Relaxed point defects in LaAlO3 (R-3c)

Each is one defect in a periodic cell, named by the atoms that it adds and removes. Nearby atoms may have rearranged, and its site needn't be the most stable one. Unless it was free, the lattice is the bulk crystal's, which may come from another functional.

One interstitial Zn atom (Al16La16O48Zn, charge +2), loosely relaxed in r2SCAN:
81
Lattice="-5.3686 3.0996 8.7403 -5.3686 -3.0996 -8.7403 0 -6.1991 8.7403" pbc="T T T"
La -5.348 -3.095 -5.461
Al -5.357 -6.193 -4.344
O -5.466 -4.587 -3.345
O -4.05 -2.335 -3.338
O -6.736 -2.183 -3.178
Al -5.368 -3.134 -2.187
Zn -4.004 -0.775 -2.186
O -3.923 -3.955 -1.202
La -5.352 -6.19 -1.095
O -6.636 -3.877 -1.053
La -8.013 -1.554 -1.095
O -5.236 -1.623 -0.994
La -2.231 -1.786 -0.777
Al -8.02 -4.656 -0.029
Al -5.367 0.012 0.033
O -5.467 -7.693 0.999
O -4.049 -5.427 1.025
O -8.148 -3.051 1.022
O -6.731 -0.758 1.031
La -5.346 -3.106 1.098
O -2.739 -3.1 1.099
O -1.298 -0.782 1.125
O -6.731 -5.324 1.169
O -9.383 -0.65 1.233
O -4.015 -0.694 1.207
Al -5.346 -6.199 2.109
Al -8.015 -1.525 2.185
Al -2.659 -1.547 2.257
O -6.635 -2.385 3.137
O -3.99 -7.057 3.158
O -6.707 -6.965 3.241
La -8.111 -4.59 3.176
O -1.275 -2.424 3.197
O -5.263 -4.647 3.268
La -2.66 -4.643 3.269
O -9.326 -2.333 3.329
O -3.955 -2.321 3.34
La -5.349 0.001 3.271
O -2.541 -0.054 3.368
O -7.901 -0.044 3.361
Al -5.346 -3.032 4.349
Al -8.009 1.538 4.336
Al -2.72 1.525 4.343
La -5.772 -5.961 5.143
O -8.177 -6.108 5.332
O -2.773 -6.125 5.361
O -1.372 -3.873 5.42
O -6.789 -3.825 5.358
O -5.479 -1.489 5.39
O -4.055 0.804 5.421
La -2.655 -1.558 5.462
La -8.031 -1.537 5.465
O -9.445 -3.758 5.605
O -4.081 -3.791 5.57
O -6.732 0.872 5.63
Al -5.289 -0.031 6.536
Al -8.085 -4.616 6.57
Al -2.639 -4.617 6.556
O -1.27 -5.566 7.546
O -6.643 -5.517 7.479
O -3.93 -0.89 7.501
La -5.339 -3.107 7.642
O -9.318 -5.45 7.686
O -3.956 -5.414 7.708
O -7.896 -3.158 7.717
O -2.539 -3.163 7.714
O -6.584 -0.821 7.749
O -5.199 1.459 7.778
Al -10.653 -6.173 8.764
Al -8.026 -1.616 8.759
O -5.472 -4.605 9.747
La -2.66 -4.652 9.83
La -8.024 -4.648 9.839
O -4.049 -2.317 9.781
La -5.258 -0.06 9.93
O -6.738 -2.265 9.97
Al -5.36 -3.125 10.923
O -3.991 -3.997 11.877
O -6.644 -3.89 12.078
O -5.225 -1.597 12.085
La -5.364 -3.095 14.206

One interstitial Zn atom (Al16La16O48Zn), loosely relaxed in r2SCAN:
81
Lattice="-5.3686 3.0996 8.7403 -5.3686 -3.0996 -8.7403 0 -6.1991 8.7403" pbc="T T T"
La -5.369 -3.119 -5.458
Al -8.034 -1.568 -4.374
O -5.348 -4.611 -3.306
O -4.078 -2.218 -3.34
O -6.79 -2.401 -3.225
Al -5.371 -3.095 -2.212
O -3.873 -3.875 -1.275
La -2.398 -1.339 -1.327
O -5.414 -1.488 -1.186
La -5.35 -6.156 -1.086
La -8.018 -1.564 -1.083
O -6.636 -3.96 -1.026
Zn -4.225 -2.506 0.169
O -5.251 -7.699 1.011
O -2.466 -3.043 1.005
O -6.845 -5.575 1.147
O -4.118 -5.288 1.099
O -8.234 -3.079 1.065
O -9.443 -0.767 1.128
O -6.749 -0.756 1.104
O -3.989 -0.68 1.11
O -1.36 -0.626 1.092
La -5.971 -3.444 1.571
Al -5.347 -6.286 2.202
Al -8.135 -1.494 2.208
Al -2.669 -1.531 2.181
O -3.919 -6.914 3.202
La -2.702 -4.626 3.238
O -4.021 -2.453 3.231
O -1.319 -2.271 3.242
O -6.61 -7.171 3.276
O -9.41 -2.337 3.298
O -2.776 -0.052 3.336
O -8.111 0.01 3.282
La -5.361 -0.026 3.252
O -5.464 -4.775 3.45
La -8.158 -4.669 3.36
O -6.779 -2.248 3.405
Al -0.022 -3.069 4.369
Al -5.354 -3.093 4.463
O -7.948 -6.161 5.412
O -2.579 -6.155 5.394
O -1.389 -3.766 5.437
O -5.244 -1.497 5.398
La -2.669 -1.547 5.45
O -4.085 0.919 5.444
La -5.362 -6.211 5.474
O -9.435 -3.893 5.501
O -4.055 -3.9 5.498
La -8.039 -1.528 5.455
O -6.748 0.728 5.481
O -6.73 -3.744 5.56
Al -2.664 -4.598 6.524
Al -5.321 -0.016 6.53
Al -8.03 -4.643 6.582
O -3.931 -0.728 7.546
O -9.307 -5.548 7.622
O -3.936 -5.485 7.623
O -6.65 -5.381 7.643
O -1.241 -5.374 7.564
O -6.593 -0.927 7.624
O -8.133 -3.155 7.732
La -5.369 -3.118 7.652
O -2.729 -3.119 7.652
O -5.394 1.523 7.676
Al -10.686 -6.166 8.741
Al -5.357 -6.193 8.731
Al -8.021 -1.578 8.727
Al -2.757 -1.592 8.689
O -4.15 -2.269 9.749
La -8.03 -4.655 9.824
La -2.694 -4.659 9.833
O -5.327 -4.641 9.793
La -5.358 0.004 9.822
O -6.803 -2.391 9.887
Al -5.381 -3.109 10.899
O -3.941 -3.829 11.946
O -6.609 -3.981 12.024
O -5.42 -1.562 12.034
Al -8.038 -4.64 13.056
La -5.292 -3.059 14.148

One interstitial Zn atom (Al16La16O48Zn, charge -2), loosely relaxed in r2SCAN:
81
Lattice="-5.3686 3.0996 8.7403 -5.3686 -3.0996 -8.7403 0 -6.1991 8.7403" pbc="T T T"
La -5.361 -3.095 -5.481
Al -5.393 -6.135 -4.398
Al -8.006 -1.601 -4.402
Al -2.703 -1.559 -4.376
O -5.512 -4.687 -3.255
O -6.79 -2.405 -3.265
O -4.112 -2.389 -3.349
Al -5.455 -3.153 -2.227
Zn -1.367 -0.778 -2.172
O -4.075 -4.014 -1.159
O -5.475 -1.519 -1.158
La -5.397 -6.212 -1.102
La -8.078 -1.568 -1.105
O -6.717 -3.854 -1.021
La -3.178 -1.844 -0.72
Al -0.009 -0.008 0.003
O -4.08 -5.547 0.991
O -1.443 -0.851 0.99
O -6.828 -0.796 0.996
O -6.772 -5.487 1.109
O -8.17 -3.132 1.125
La -5.457 -3.148 1.13
O -5.434 -7.83 1.175
O -2.794 -3.216 1.224
O -9.481 -0.775 1.168
O -4.176 -0.806 1.221
Al -5.365 -6.239 2.18
Al -8.09 -1.529 2.184
Al -2.697 -1.556 2.25
O -3.981 -7 3.196
La -8.005 -4.625 3.233
O -5.279 -4.633 3.237
O -1.3 -2.288 3.222
O -2.606 0.03 3.209
O -8.03 0.06 3.188
La -2.695 -4.692 3.293
O -6.677 -2.277 3.251
La -5.401 0.017 3.302
O -6.63 -6.959 3.37
O -3.973 -2.273 3.424
O -9.367 -2.231 3.374
Al -5.364 -3.098 4.391
O -2.966 -6.132 5.349
O -1.397 -3.924 5.335
O -6.779 0.514 5.349
O -4.076 0.735 5.345
O -6.746 -3.919 5.371
O -7.988 -6.255 5.527
La -5.375 -6.201 5.47
O -4.095 -3.874 5.535
O -9.389 -3.763 5.526
La -8.057 -1.555 5.464
La -2.731 -1.566 5.483
O -5.424 -1.621 5.553
Al -2.707 -4.652 6.545
Al -8.002 -4.617 6.588
Al -5.384 -0.012 6.553
O -6.658 -5.359 7.622
O -7.937 -3.076 7.609
La -5.359 -3.1 7.62
O -2.667 -3.052 7.557
O -3.999 -0.793 7.575
O -9.332 -5.374 7.728
O -1.293 -5.186 7.736
O -5.116 1.48 7.738
O -4.002 -5.413 7.758
O -6.699 -0.73 7.764
Al -2.722 -1.569 8.715
Al -5.448 -6.166 8.763
Al -8.062 -1.635 8.758
O -4.107 -2.393 9.685
La -8.091 -4.671 9.848
La -2.681 -4.686 9.798
La -5.39 0.027 9.803
O -5.473 -4.694 9.888
O -6.778 -2.378 9.873
Al -5.385 -3.11 10.852
O -3.916 -3.864 11.888
O -5.297 -1.457 11.883
O -6.647 -3.818 12.104
La -4.927 -2.835 13.836

One interstitial Zn atom (Al16La16O48Zn, charge -1, atomic moments summing to 0.7 μB), loosely relaxed in r2SCAN:
81
Lattice="-5.3686 3.0996 8.7403 -5.3686 -3.0996 -8.7403 0 -6.1991 8.7403" pbc="T T T"
La -5.39 -3.12 -5.443
Al -8.033 -1.575 -4.377
O -5.353 -4.595 -3.347
O -4.064 -2.207 -3.295
O -6.78 -2.397 -3.241
Al -5.375 -3.104 -2.197
La -2.262 -1.297 -1.436
O -3.942 -4.04 -1.301
O -5.591 -1.474 -1.202
La -5.343 -6.165 -1.09
La -8.038 -1.56 -1.092
O -6.646 -3.985 -1.044
Zn -4.045 -2.356 0.022
O -5.289 -7.698 1.025
O -8.167 -3.062 1.048
O -4.126 -5.301 1.104
O -6.781 -0.706 1.105
O -1.391 -0.653 1.066
O -6.84 -5.527 1.169
O -2.444 -3.151 1.158
O -9.469 -0.768 1.173
O -4.079 -0.588 1.281
La -5.847 -3.376 1.474
Al -5.362 -6.269 2.203
Al -8.124 -1.507 2.208
Al -2.679 -1.541 2.193
O -3.945 -6.94 3.197
La -2.692 -4.628 3.238
O -1.29 -2.267 3.243
O -6.625 -7.137 3.284
La -8.121 -4.662 3.329
O -4.004 -2.454 3.264
O -9.378 -2.399 3.294
O -6.745 -2.266 3.349
O -8.138 -0.019 3.311
La -5.37 -0.021 3.27
O -5.456 -4.744 3.413
O -2.714 -0.066 3.359
Al -5.364 -3.102 4.447
Al -0.021 -3.076 4.373
O -2.605 -6.119 5.341
O -7.979 -6.16 5.405
O -1.412 -3.739 5.45
O -5.266 -1.519 5.409
La -2.662 -1.538 5.44
O -6.7 0.712 5.415
O -4.062 0.881 5.444
La -5.365 -6.22 5.493
O -9.457 -3.891 5.527
O -4.09 -3.9 5.529
O -6.765 -3.751 5.516
La -8.046 -1.527 5.462
Al -2.686 -4.586 6.532
Al -5.302 -0.04 6.529
Al -8.037 -4.642 6.581
O -3.936 -0.77 7.548
O -3.936 -5.526 7.633
O -6.643 -5.36 7.615
O -1.226 -5.34 7.572
O -6.621 -0.883 7.63
O -9.299 -5.534 7.656
O -8.095 -3.169 7.745
La -5.391 -3.116 7.661
O -2.748 -3.142 7.695
O -5.291 1.503 7.698
Al -5.372 -6.188 8.736
Al -8.043 -1.574 8.738
Al -2.746 -1.589 8.707
Al -10.679 -6.162 8.764
O -5.347 -4.592 9.745
La -2.707 -4.68 9.829
La -8.025 -4.648 9.816
O -4.138 -2.232 9.792
La -5.376 0.008 9.825
O -6.794 -2.395 9.881
Al -5.385 -3.11 10.898
O -3.951 -3.854 11.938
O -6.638 -3.993 11.99
O -5.426 -1.585 12.063
Al -8.055 -4.646 13.035
La -5.307 -3.086 14.156

One interstitial Zn atom (Al16La16O48Zn, charge +1, atomic moments summing to 0.8 μB), loosely relaxed in r2SCAN:
81
Lattice="-5.3686 3.0996 8.7403 -5.3686 -3.0996 -8.7403 0 -6.1991 8.7403" pbc="T T T"
La -5.351 -3.089 -5.471
Al -5.355 -6.193 -4.345
O -4.119 -2.312 -3.406
O -5.447 -4.596 -3.328
O -6.774 -2.229 -3.181
Al -5.369 -3.115 -2.192
Zn -3.833 -0.859 -2.079
O -3.907 -3.915 -1.198
La -5.353 -6.187 -1.105
La -8.012 -1.549 -1.095
O -6.618 -3.899 -1.044
O -5.337 -1.593 -1.033
La -2.118 -1.86 -0.667
Al -8.021 -4.654 -0.026
O -5.476 -7.668 0.978
O -4.084 -5.42 1.004
O -8.154 -3.039 1.004
La -5.337 -3.097 1.082
O -6.713 -0.754 1.053
O -6.757 -5.318 1.205
O -2.754 -3.156 1.175
O -3.997 -0.713 1.167
O -1.265 -0.728 1.197
O -9.364 -0.62 1.219
Al -5.351 -6.197 2.12
Al -8.017 -1.525 2.182
Al -2.669 -1.543 2.277
O -3.963 -7.067 3.105
O -6.655 -2.415 3.132
La -8.103 -4.603 3.203
O -1.296 -2.401 3.24
O -6.673 -6.981 3.274
O -5.25 -4.67 3.3
La -2.666 -4.64 3.268
O -9.341 -2.324 3.311
O -3.985 -2.3 3.332
La -5.351 0.007 3.257
O -7.896 -0.054 3.37
O -2.582 -0.044 3.362
Al -5.354 -3.04 4.348
Al -2.716 1.534 4.344
La -5.693 -6.006 5.214
O -8.157 -6.118 5.342
O -2.829 -6.08 5.298
O -1.358 -3.874 5.437
O -6.767 -3.839 5.375
O -5.49 -1.476 5.361
O -4.081 0.818 5.391
La -2.65 -1.557 5.455
La -8.034 -1.519 5.474
O -9.43 -3.766 5.575
O -4.065 -3.741 5.565
O -6.751 0.869 5.631
Al -2.658 -4.616 6.548
Al -5.282 -0.036 6.514
Al -8.082 -4.618 6.558
O -1.293 -5.571 7.545
O -6.676 -5.492 7.51
O -3.908 -0.887 7.469
La -5.34 -3.11 7.632
O -9.339 -5.429 7.668
O -4.019 -5.352 7.677
O -7.935 -3.155 7.706
O -2.53 -3.164 7.723
O -6.552 -0.905 7.727
O -5.142 1.474 7.756
Al -5.366 -6.187 8.751
Al -10.647 -6.148 8.761
Al -8.039 -1.637 8.762
La -8.018 -4.652 9.831
La -2.659 -4.665 9.813
O -5.455 -4.619 9.765
O -4.071 -2.303 9.76
La -5.274 -0.05 9.922
O -6.761 -2.317 9.964
Al -5.357 -3.125 10.923
O -3.963 -3.962 11.866
O -6.626 -3.902 12.09
O -5.248 -1.589 12.071
Al -8.023 -4.654 13.074
La -5.38 -3.104 14.215
